Relaxed point defects in SnO2 (Pbcn)

Each is one defect in a periodic cell, named by the atoms that it adds and removes. Nearby atoms may have rearranged, and its site needn't be the most stable one. Unless it was free, the lattice is the bulk crystal's, which may come from another functional.

One interstitial Cl atom (ClO64Sn32, charge -1), loosely relaxed in r2SCAN:
97
Lattice="9.4636 -5.7442 0 9.4636 5.7442 0 0 -5.7442 10.476" pbc="T T T"
O 6.01 -3.521 0.371
O 10.74 -3.489 0.432
O 1.082 -0.62 0.434
O 5.818 -0.625 0.389
O 10.567 -0.618 0.421
O 15.271 -0.622 0.42
O 5.981 2.243 0.442
O 10.71 2.286 0.393
Sn 9.456 -4.795 1.313
Sn 2.358 -1.926 1.343
Sn 7.08 -1.938 1.287
Sn 11.827 -1.926 1.335
Sn 16.542 -1.926 1.316
Sn 4.726 0.907 1.324
Sn 9.454 0.97 1.276
Sn 14.191 0.966 1.321
O 8.389 -0.621 2.126
O 8.179 -3.489 2.199
O 12.926 -3.504 2.204
O 3.641 -0.628 2.225
O 13.11 -0.625 2.215
O 17.826 -0.62 2.2
O 12.829 2.188 2.193
O 8.178 2.26 2.208
O 5.769 -2.435 2.809
O 5.854 -5.185 3.004
O 10.544 -5.133 3.039
O 1.254 -2.265 3.045
O 15.447 -2.289 3.031
O 5.914 0.533 2.989
O 10.526 0.627 2.998
O 10.743 -2.267 3.069
Sn 9.437 -6.699 3.921
Sn 11.881 -3.882 3.933
Sn 7.041 -3.805 3.894
Sn 4.824 -1.021 3.925
Sn 14.204 -0.952 3.93
Sn 9.415 -0.902 3.889
Sn 7.081 1.909 3.933
Sn 11.803 1.896 3.956
O 7.57 -1.872 4.432
O 13.27 -5.145 4.696
O 8.381 -5.085 4.814
O 3.455 -2.261 4.817
O 12.927 -2.252 4.815
O 17.608 -2.244 4.806
O 8.402 0.656 4.844
O 13.187 0.663 4.79
O 10.786 -0.352 5.569
O 10.485 -6.452 5.656
O 5.822 -6.376 5.663
O 5.997 -3.507 5.655
O 15.465 -3.504 5.661
O 1.256 -3.433 5.651
Cl 9.493 -2.514 5.749
O 5.722 -0.634 5.75
O 11.358 -4.021 5.9
Sn 11.836 -7.671 6.544
Sn 14.112 -4.773 6.537
Sn 11.866 -1.935 6.544
Sn 7.1 -7.687 6.552
Sn 9.502 -4.855 6.579
Sn 4.733 -4.806 6.562
Sn 7.056 -1.922 6.551
Sn 9.511 0.951 6.564
O 3.447 -3.492 7.445
O 17.665 -3.503 7.438
O 8.389 -6.399 7.456
O 13.024 -6.312 7.474
O 8.064 -3.613 7.506
O 8.348 -0.594 7.477
O 13.099 -0.605 7.45
O 13.091 -3.359 7.6
O 6.06 -7.981 8.294
O 10.745 -8.011 8.282
O 5.777 -5.152 8.294
O 1.084 -5.129 8.313
O 10.531 -5.127 8.339
O 15.259 -5.135 8.257
O 5.968 -2.262 8.286
O 10.783 -2.236 8.3
Sn 16.56 -3.857 9.142
Sn 4.713 -6.731 9.165
Sn 9.46 -6.721 9.194
Sn 14.18 -6.677 9.169
Sn 7.042 -3.852 9.204
Sn 2.373 -3.819 9.186
Sn 11.845 -3.816 9.182
Sn 9.457 -0.967 9.189
O 8.2 -8.044 10.068
O 12.914 -7.996 10.075
O 8.345 -5.157 10.072
O 3.631 -5.143 10.073
O 13.093 -5.134 10.088
O 17.83 -5.147 10.074
O 8.164 -2.271 10.072
O 12.926 -2.262 10.119

One interstitial Cl atom (ClO64Sn32, charge +1), loosely relaxed in r2SCAN:
97
Lattice="9.4636 -5.7442 0 9.4636 5.7442 0 0 -5.7442 10.476" pbc="T T T"
O 5.997 -3.455 0.431
O 10.718 -3.492 0.437
O 1.086 -0.612 0.435
O 5.831 -0.559 0.376
O 10.552 -0.603 0.445
O 15.279 -0.602 0.431
O 6.007 2.283 0.423
O 10.756 2.277 0.416
Sn 2.394 -1.896 1.299
Sn 7.104 -1.851 1.26
Sn 11.805 -1.931 1.315
Sn 16.565 -1.898 1.324
Sn 4.725 0.982 1.308
Sn 9.472 0.988 1.314
Sn 14.17 0.981 1.285
Sn 9.453 -4.793 1.35
O 8.16 -3.444 2.19
O 12.932 -3.446 2.228
O 3.642 -0.577 2.203
O 8.367 -0.575 2.204
O 13.056 -0.585 2.175
O 8.187 2.284 2.214
O 12.919 2.283 2.203
O 17.835 -0.602 2.274
O 10.614 -5.163 3.014
O 5.747 -5.055 3.017
O 1.292 -2.283 3.002
O 10.712 -2.269 3.038
O 5.957 -2.141 2.959
O 10.551 0.629 3.04
O 5.802 0.668 3.044
O 15.51 -2.192 3.092
Sn 6.986 -3.638 3.845
Sn 9.547 -6.746 3.922
Sn 11.821 -3.816 3.936
Sn 14.098 -0.957 3.865
Sn 4.697 -0.889 3.947
Sn 9.459 -0.937 3.92
Sn 7.119 1.921 3.936
Sn 11.833 1.936 3.925
O 8.652 -4.896 4.701
O 12.891 -2.254 4.819
O 3.42 -2.216 4.82
O 8.132 -2.211 4.812
O 8.38 0.6 4.844
O 13.102 0.63 4.825
O 13.095 -5.097 4.86
O 17.786 -2.367 4.88
Cl 7.084 -5.747 5.255
O 5.883 -3.367 5.618
O 10.568 -0.635 5.639
O 10.556 -6.357 5.672
O 1.316 -3.514 5.682
O 10.767 -3.477 5.681
O 15.532 -3.519 5.69
O 5.818 -0.586 5.656
O 14.989 -0.842 5.803
Sn 11.827 -7.661 6.575
Sn 9.559 -4.774 6.635
Sn 14.202 -4.793 6.579
Sn 4.648 -4.726 6.576
Sn 7.078 -1.906 6.567
Sn 11.84 -1.916 6.566
Sn 9.502 0.9 6.553
Sn 7.224 -7.844 6.656
O 8.15 -3.539 7.41
O 8.45 -6.42 7.484
O 13.109 -6.358 7.46
O 17.709 -3.595 7.545
O 12.95 -3.46 7.461
O 3.444 -3.442 7.497
O 8.398 -0.655 7.455
O 13.04 -0.563 7.486
O 5.827 -5.129 8.222
O 6.04 -8.031 8.305
O 10.742 -8.014 8.296
O 1.093 -5.155 8.297
O 15.293 -5.156 8.295
O 10.605 -5.146 8.322
O 6.007 -2.269 8.287
O 10.727 -2.286 8.272
Sn 4.743 -6.682 9.145
Sn 9.492 -6.71 9.214
Sn 14.188 -6.716 9.187
Sn 16.555 -3.88 9.24
Sn 2.342 -3.835 9.199
Sn 7.095 -3.831 9.177
Sn 11.856 -3.801 9.184
Sn 9.47 -0.97 9.193
O 8.199 -8.019 10.067
O 12.904 -8.007 10.083
O 17.828 -5.172 10.122
O 3.65 -5.117 10.063
O 8.382 -5.128 10.069
O 13.108 -5.127 10.055
O 8.189 -2.269 10.079
O 12.942 -2.239 10.059

One interstitial Cl atom (ClO64Sn32, charge +3), loosely relaxed in r2SCAN:
97
Lattice="9.4636 -5.7442 0 9.4636 5.7442 0 0 -5.7442 10.476" pbc="T T T"
O 6.02 -3.443 0.419
O 10.717 -3.397 0.424
O 1.099 -0.618 0.411
O 5.831 -0.556 0.423
O 10.551 -0.551 0.391
O 15.302 -0.563 0.393
O 10.726 2.285 0.399
O 5.944 2.341 0.485
Sn 9.52 -4.772 1.285
Sn 2.375 -1.912 1.299
Sn 7.115 -1.854 1.278
Sn 16.56 -1.856 1.321
Sn 11.836 -1.839 1.302
Sn 4.693 0.975 1.315
Sn 9.46 0.991 1.299
Sn 14.21 0.99 1.299
O 8.271 -3.401 2.114
O 12.955 -3.398 2.178
O 3.651 -0.619 2.191
O 8.372 -0.562 2.21
O 13.121 -0.551 2.211
O 17.84 -0.555 2.179
O 8.191 2.304 2.187
O 12.946 2.285 2.203
O 10.664 -5.157 2.944
O 1.304 -2.276 3.012
O 6.06 -2.243 3.039
O 10.762 -2.216 3.029
O 5.803 0.633 3.023
O 10.549 0.638 3.026
O 5.847 -5.088 3.067
O 15.51 -2.203 3.063
Sn 9.492 -6.722 3.838
Sn 7.233 -3.791 3.773
Sn 11.886 -3.797 3.847
Sn 4.713 -0.95 3.886
Sn 9.474 -0.925 3.921
Sn 14.202 -0.932 3.907
Sn 7.11 1.912 3.891
Sn 11.849 1.921 3.896
O 8.643 -5.014 4.626
O 13.085 -5.133 4.806
O 12.97 -2.239 4.839
O 17.663 -2.244 4.811
O 13.101 0.594 4.839
O 3.558 -2.332 4.855
O 8.155 -2.249 4.87
O 8.359 0.604 4.861
O 10.643 -6.447 5.548
O 1.344 -3.51 5.647
O 15.46 -3.508 5.617
O 10.776 -3.438 5.55
O 5.768 -0.607 5.615
O 10.565 -0.615 5.645
O 5.833 -6.315 5.762
O 6.076 -3.669 5.756
Sn 9.779 -4.879 6.421
Sn 7.107 -7.81 6.541
Sn 11.867 -7.689 6.546
Cl 7.096 -4.831 6.528
Sn 14.154 -4.779 6.53
Sn 11.805 -1.952 6.531
Sn 7.108 -1.691 6.539
Sn 9.524 0.965 6.548
Sn 4.411 -4.878 6.665
O 8.38 -6.322 7.321
O 8.128 -3.655 7.317
O 13.11 -6.356 7.432
O 12.869 -3.51 7.431
O 17.678 -3.512 7.462
O 3.433 -3.427 7.529
O 13.026 -0.708 7.53
O 8.446 -0.604 7.463
O 10.704 -7.983 8.241
O 10.571 -5.149 8.24
O 15.314 -5.141 8.22
O 10.651 -2.335 8.222
O 6.056 -2.248 8.206
O 6.013 -7.988 8.269
O 1.129 -5.132 8.273
O 5.559 -5.008 8.452
Sn 4.718 -6.722 9.239
Sn 9.468 -6.674 9.169
Sn 14.198 -6.671 9.157
Sn 2.326 -3.794 9.232
Sn 11.823 -3.824 9.182
Sn 16.562 -3.834 9.19
Sn 9.502 -0.95 9.193
Sn 6.982 -3.789 9.3
O 8.165 -7.95 10.015
O 8.357 -5.09 10.012
O 8.153 -2.241 10.036
O 12.913 -7.96 10.054
O 3.543 -5.158 10.136
O 13.122 -5.108 10.052
O 17.872 -5.113 10.054
O 12.908 -2.277 10.064

One interstitial Cl atom (ClO64Sn32, charge +5), loosely relaxed in r2SCAN:
97
Lattice="9.4636 -5.7442 0 9.4636 5.7442 0 0 -5.7442 10.476" pbc="T T T"
O 6.016 -3.512 0.412
O 5.838 -0.663 0.364
O 15.236 -0.654 0.442
O 1.059 -0.628 0.412
O 6.034 2.214 0.428
O 10.74 2.244 0.368
O 10.756 -3.524 0.468
O 10.524 -0.7 0.488
Sn 9.353 -4.823 1.128
Sn 11.917 -1.94 1.241
Sn 4.73 0.857 1.154
Sn 14.131 0.975 1.233
Sn 2.377 -1.94 1.261
Sn 7.113 -1.939 1.272
Sn 16.543 -1.925 1.284
Sn 9.473 0.959 1.271
O 12.989 -3.496 2.089
O 8.272 -3.483 2.211
O 3.659 -0.627 2.193
O 8.307 -0.557 2.226
O 13.061 -0.593 2.23
O 17.872 -0.596 2.239
O 8.209 2.315 2.216
O 12.899 2.266 2.213
O 5.866 -5.061 2.924
O 1.286 -2.196 3.018
O 6.051 -2.22 3.012
O 10.511 0.629 3.039
O 10.735 -4.767 3.139
O 15.327 -2.28 3.11
O 5.676 0.774 3.09
O 10.741 -2.323 3.244
Sn 7.071 -3.788 3.911
Cl 10.149 -3.628 3.916
Sn 13.71 -3.614 3.917
Sn 4.686 -1.069 3.946
Sn 14.243 -0.666 3.932
Sn 7.217 1.908 3.915
Sn 11.797 1.941 3.935
Sn 9.398 -6.835 3.974
Sn 9.346 -0.786 3.968
O 8.45 -5.11 4.756
O 8.232 -2.257 4.817
O 12.958 -2.027 4.79
O 13.093 -5.221 4.877
O 3.398 -2.28 4.86
O 17.546 -2.272 4.865
O 8.307 0.629 4.933
O 13.114 0.724 4.868
O 10.771 -3.633 5.307
O 15.255 -3.528 5.494
O 10.489 -6.397 5.65
O 5.878 -6.274 5.645
O 1.193 -3.483 5.631
O 6.028 -3.474 5.626
O 5.831 -0.662 5.628
O 10.539 -0.633 5.633
Sn 11.885 -1.829 6.542
Sn 6.985 -7.688 6.572
Sn 11.774 -7.708 6.579
Sn 9.345 -4.971 6.631
Sn 14.173 -4.952 6.632
Sn 4.758 -4.727 6.601
Sn 7.105 -1.938 6.559
Sn 9.46 0.959 6.624
O 12.809 -3.553 7.284
O 8.202 -3.536 7.422
O 17.514 -3.545 7.381
O 8.384 -0.653 7.428
O 13.149 -0.593 7.418
O 8.302 -6.466 7.501
O 13.064 -6.44 7.483
O 3.414 -3.505 7.452
O 15.363 -2.367 8.229
O 10.722 -2.332 8.158
O 10.675 -8.093 8.281
O 1.084 -5.2 8.292
O 5.834 -5.173 8.288
O 10.541 -5.215 8.252
O 15.27 -5.217 8.29
O 6.015 -2.331 8.261
Sn 4.72 -6.749 9.131
Sn 11.818 -3.867 9.103
Sn 16.508 -3.867 9.144
Sn 9.46 -1.053 9.125
Sn 9.457 -6.777 9.208
Sn 14.201 -6.787 9.171
Sn 2.345 -3.881 9.16
Sn 7.111 -3.875 9.17
O 12.932 -8.089 10.031
O 3.591 -5.224 10.012
O 13.068 -5.19 10.016
O 17.758 -5.228 9.972
O 12.904 -2.312 10.009
O 8.186 -8.094 10.059
O 8.385 -5.19 10.065
O 8.195 -2.316 10.072

One interstitial Cl atom (ClO64Sn32, atomic moments summing to 0.9 μB), loosely relaxed in r2SCAN:
97
Lattice="9.4636 -5.7442 0 9.4636 5.7442 0 0 -5.7442 10.476" pbc="T T T"
O 6.009 -3.506 0.404
O 10.743 -3.488 0.427
O 1.084 -0.608 0.423
O 5.828 -0.627 0.413
O 10.565 -0.604 0.425
O 15.274 -0.613 0.415
O 5.997 2.249 0.434
O 10.72 2.295 0.381
Sn 9.454 -4.785 1.312
Sn 2.363 -1.91 1.32
Sn 7.088 -1.933 1.322
Sn 11.849 -1.911 1.301
Sn 16.547 -1.914 1.307
Sn 4.739 0.923 1.318
Sn 9.455 0.993 1.265
Sn 14.182 0.965 1.311
O 8.184 -3.483 2.243
O 12.945 -3.487 2.193
O 3.629 -0.602 2.224
O 8.39 -0.595 2.155
O 13.115 -0.61 2.204
O 17.831 -0.609 2.196
O 12.872 2.24 2.192
O 8.185 2.276 2.202
O 5.843 -2.367 2.909
O 5.824 -5.164 3.011
O 15.462 -2.265 3.033
O 1.274 -2.232 3.041
O 10.791 -2.208 3.02
O 5.876 0.566 3.017
O 10.564 0.677 2.981
O 10.511 -5.087 3.077
Sn 9.429 -6.703 3.925
Sn 7.036 -3.842 3.917
Sn 11.889 -3.843 3.908
Sn 4.769 -0.977 3.931
Sn 14.195 -0.947 3.926
Sn 9.489 -0.831 3.864
Sn 7.09 1.921 3.924
Sn 11.833 1.944 3.942
O 7.648 -1.866 4.538
O 13.189 -5.135 4.763
O 17.63 -2.273 4.827
O 3.457 -2.248 4.838
O 12.917 -2.247 4.82
O 13.146 0.648 4.808
O 8.426 0.675 4.82
O 8.267 -5.223 4.86
Cl 9.467 -2.826 5.321
O 15.461 -3.507 5.65
O 10.69 -0.484 5.612
O 5.787 -6.395 5.676
O 10.491 -6.434 5.668
O 1.282 -3.47 5.659
O 6.002 -3.508 5.665
O 5.735 -0.621 5.725
O 11.277 -3.911 5.933
Sn 7.083 -7.702 6.55
Sn 11.83 -7.675 6.564
Sn 9.43 -4.925 6.62
Sn 4.728 -4.806 6.564
Sn 14.15 -4.779 6.559
Sn 7.027 -1.919 6.582
Sn 11.886 -1.908 6.566
Sn 9.494 0.949 6.563
O 17.644 -3.526 7.446
O 8.409 -0.672 7.408
O 8.357 -6.435 7.502
O 13.042 -6.32 7.472
O 8.108 -3.568 7.482
O 3.455 -3.491 7.455
O 13.099 -0.591 7.475
O 13.078 -3.383 7.576
O 10.737 -2.272 8.238
O 6.048 -7.997 8.3
O 10.734 -8.032 8.287
O 10.53 -5.158 8.331
O 15.289 -5.155 8.265
O 1.086 -5.146 8.296
O 5.799 -5.15 8.288
O 5.969 -2.269 8.299
Sn 4.734 -6.723 9.179
Sn 9.466 -6.746 9.22
Sn 14.177 -6.68 9.174
Sn 2.372 -3.841 9.183
Sn 7.062 -3.849 9.196
Sn 11.833 -3.821 9.161
Sn 16.556 -3.849 9.17
Sn 9.463 -0.974 9.175
O 8.2 -8.051 10.102
O 12.918 -8.004 10.059
O 8.353 -5.156 10.065
O 17.833 -5.151 10.065
O 3.644 -5.143 10.076
O 13.091 -5.127 10.075
O 8.173 -2.269 10.063
O 12.908 -2.249 10.085

One interstitial Cl atom (ClO64Sn32, charge +2, atomic moments summing to 0.9 μB), loosely relaxed in r2SCAN:
97
Lattice="9.4636 -5.7442 0 9.4636 5.7442 0 0 -5.7442 10.476" pbc="T T T"
O 6.004 -3.454 0.445
O 10.717 -3.482 0.435
O 1.09 -0.616 0.442
O 10.546 -0.598 0.445
O 15.285 -0.597 0.429
O 5.825 -0.545 0.376
O 6.01 2.287 0.425
O 10.758 2.278 0.416
Sn 7.109 -1.825 1.242
Sn 9.463 -4.79 1.338
Sn 2.399 -1.902 1.296
Sn 11.8 -1.921 1.313
Sn 16.571 -1.891 1.32
Sn 4.715 0.995 1.302
Sn 9.47 0.996 1.313
Sn 14.171 0.983 1.284
O 8.186 -3.418 2.159
O 12.933 -3.432 2.229
O 3.629 -0.568 2.201
O 8.361 -0.557 2.211
O 13.053 -0.574 2.173
O 8.198 2.304 2.233
O 12.925 2.285 2.212
O 8.373 -6.331 2.284
O 5.956 -2.13 2.944
O 5.754 -5.053 3.022
O 10.608 -5.134 3.019
O 1.313 -2.277 3.015
O 10.719 -2.252 3.046
O 10.554 0.637 3.039
O 5.788 0.667 3.04
O 15.507 -2.189 3.086
Sn 7.009 -3.619 3.78
Sn 9.588 -6.715 3.897
Sn 11.831 -3.802 3.935
Sn 14.089 -0.964 3.852
Sn 4.687 -0.888 3.933
Sn 9.462 -0.92 3.92
Sn 7.091 1.922 3.923
Sn 11.84 1.927 3.928
O 8.616 -4.868 4.712
O 3.463 -2.254 4.844
O 12.905 -2.258 4.831
O 8.12 -2.198 4.802
O 8.391 0.65 4.843
O 13.106 0.611 4.837
O 13.092 -5.105 4.859
O 17.707 -2.243 4.876
Cl 7.094 -5.741 5.251
O 5.955 -3.488 5.623
O 10.57 -0.626 5.641
O 10.554 -6.34 5.661
O 1.271 -3.476 5.657
O 10.755 -3.473 5.67
O 15.541 -3.534 5.698
O 5.807 -0.636 5.657
O 15.041 -0.866 5.788
Sn 11.82 -7.654 6.571
Sn 4.608 -4.758 6.6
Sn 9.569 -4.767 6.648
Sn 14.199 -4.812 6.58
Sn 7.106 -1.908 6.578
Sn 11.831 -1.929 6.567
Sn 9.511 0.9 6.568
Sn 7.19 -7.859 6.721
O 8.153 -3.542 7.415
O 8.442 -6.422 7.477
O 13.107 -6.367 7.461
O 3.421 -3.451 7.484
O 12.942 -3.479 7.454
O 8.411 -0.656 7.46
O 13.052 -0.594 7.48
O 17.706 -3.603 7.558
O 5.823 -5.143 8.215
O 6.011 -8.057 8.34
O 10.735 -8.015 8.287
O 1.105 -5.164 8.299
O 10.607 -5.157 8.326
O 15.3 -5.175 8.288
O 5.998 -2.29 8.268
O 10.727 -2.3 8.271
Sn 4.733 -6.684 9.161
Sn 9.489 -6.713 9.214
Sn 14.191 -6.725 9.188
Sn 2.335 -3.827 9.203
Sn 7.089 -3.839 9.182
Sn 11.861 -3.812 9.186
Sn 9.482 -0.982 9.199
Sn 16.549 -3.906 9.26
O 8.192 -8.021 10.054
O 12.903 -8.008 10.083
O 17.835 -5.185 10.122
O 3.644 -5.113 10.058
O 8.376 -5.133 10.071
O 13.114 -5.133 10.055
O 8.187 -2.273 10.076
O 12.943 -2.248 10.063

One interstitial Cl atom (ClO64Sn32, charge +4, atomic moments summing to 0.9 μB), loosely relaxed in r2SCAN:
97
Lattice="9.4636 -5.7442 0 9.4636 5.7442 0 0 -5.7442 10.476" pbc="T T T"
O 6.016 -3.438 0.416
O 10.728 -3.412 0.435
O 1.138 -0.575 0.42
O 5.831 -0.551 0.398
O 10.546 -0.553 0.398
O 15.311 -0.557 0.393
O 10.726 2.293 0.401
O 5.954 2.35 0.471
Sn 9.507 -4.763 1.3
Sn 2.374 -1.916 1.3
Sn 7.111 -1.846 1.268
Sn 11.836 -1.836 1.3
Sn 16.563 -1.847 1.331
Sn 4.705 0.984 1.3
Sn 9.46 0.993 1.3
Sn 14.21 0.992 1.299
O 8.257 -3.394 2.128
O 12.945 -3.411 2.168
O 3.613 -0.576 2.181
O 8.363 -0.558 2.209
O 13.127 -0.554 2.204
O 17.844 -0.553 2.201
O 8.192 2.306 2.188
O 12.947 2.292 2.202
O 10.564 -5.107 3.039
O 1.306 -2.261 3.017
O 6.025 -2.225 3.018
O 10.765 -2.212 3.028
O 5.793 0.627 3.012
O 10.543 0.639 3.023
O 5.848 -5.09 3.069
O 15.51 -2.215 3.061
Sn 7.181 -3.75 3.766
Sn 9.476 -6.747 3.861
Sn 11.895 -3.779 3.855
Sn 4.684 -0.936 3.877
Sn 9.473 -0.927 3.917
Sn 14.204 -0.945 3.894
Sn 7.107 1.891 3.883
Sn 11.838 1.924 3.886
O 8.559 -5.009 4.709
O 13.067 -5.133 4.812
O 17.655 -2.259 4.813
O 12.974 -2.24 4.844
O 13.091 0.584 4.804
O 3.555 -2.338 4.852
O 8.13 -2.246 4.863
O 8.356 0.594 4.864
O 10.763 -3.42 5.548
O 10.623 -6.441 5.558
O 1.346 -3.511 5.648
O 15.456 -3.528 5.609
O 5.752 -0.619 5.609
O 10.57 -0.615 5.64
O 5.831 -6.334 5.768
O 6.079 -3.714 5.785
Sn 7.107 -7.849 6.541
Sn 11.867 -7.686 6.54
Cl 7.097 -4.906 6.536
Sn 9.827 -4.861 6.464
Sn 14.15 -4.788 6.533
Sn 11.806 -1.947 6.538
Sn 7.107 -1.679 6.54
Sn 9.527 0.957 6.546
Sn 4.373 -4.861 6.617
O 8.382 -6.336 7.311
O 8.125 -3.705 7.291
O 13.105 -6.358 7.437
O 12.865 -3.512 7.431
O 17.682 -3.53 7.471
O 3.446 -3.416 7.531
O 13.051 -0.701 7.518
O 8.462 -0.617 7.469
O 10.701 -7.984 8.235
O 15.317 -5.151 8.217
O 10.655 -2.338 8.227
O 6.079 -2.245 8.215
O 6.021 -8.005 8.266
O 10.581 -5.159 8.273
O 1.145 -5.134 8.267
O 5.647 -5.01 8.368
Sn 4.734 -6.751 9.217
Sn 9.468 -6.686 9.181
Sn 14.199 -6.671 9.162
Sn 16.565 -3.854 9.198
Sn 2.316 -3.778 9.224
Sn 11.834 -3.821 9.192
Sn 9.527 -0.938 9.203
Sn 7.03 -3.749 9.309
O 8.166 -7.96 10.017
O 3.646 -5.108 10.038
O 8.358 -5.091 10.008
O 12.909 -7.957 10.052
O 13.126 -5.106 10.056
O 17.88 -5.119 10.067
O 12.905 -2.263 10.061
O 8.186 -2.225 10.059
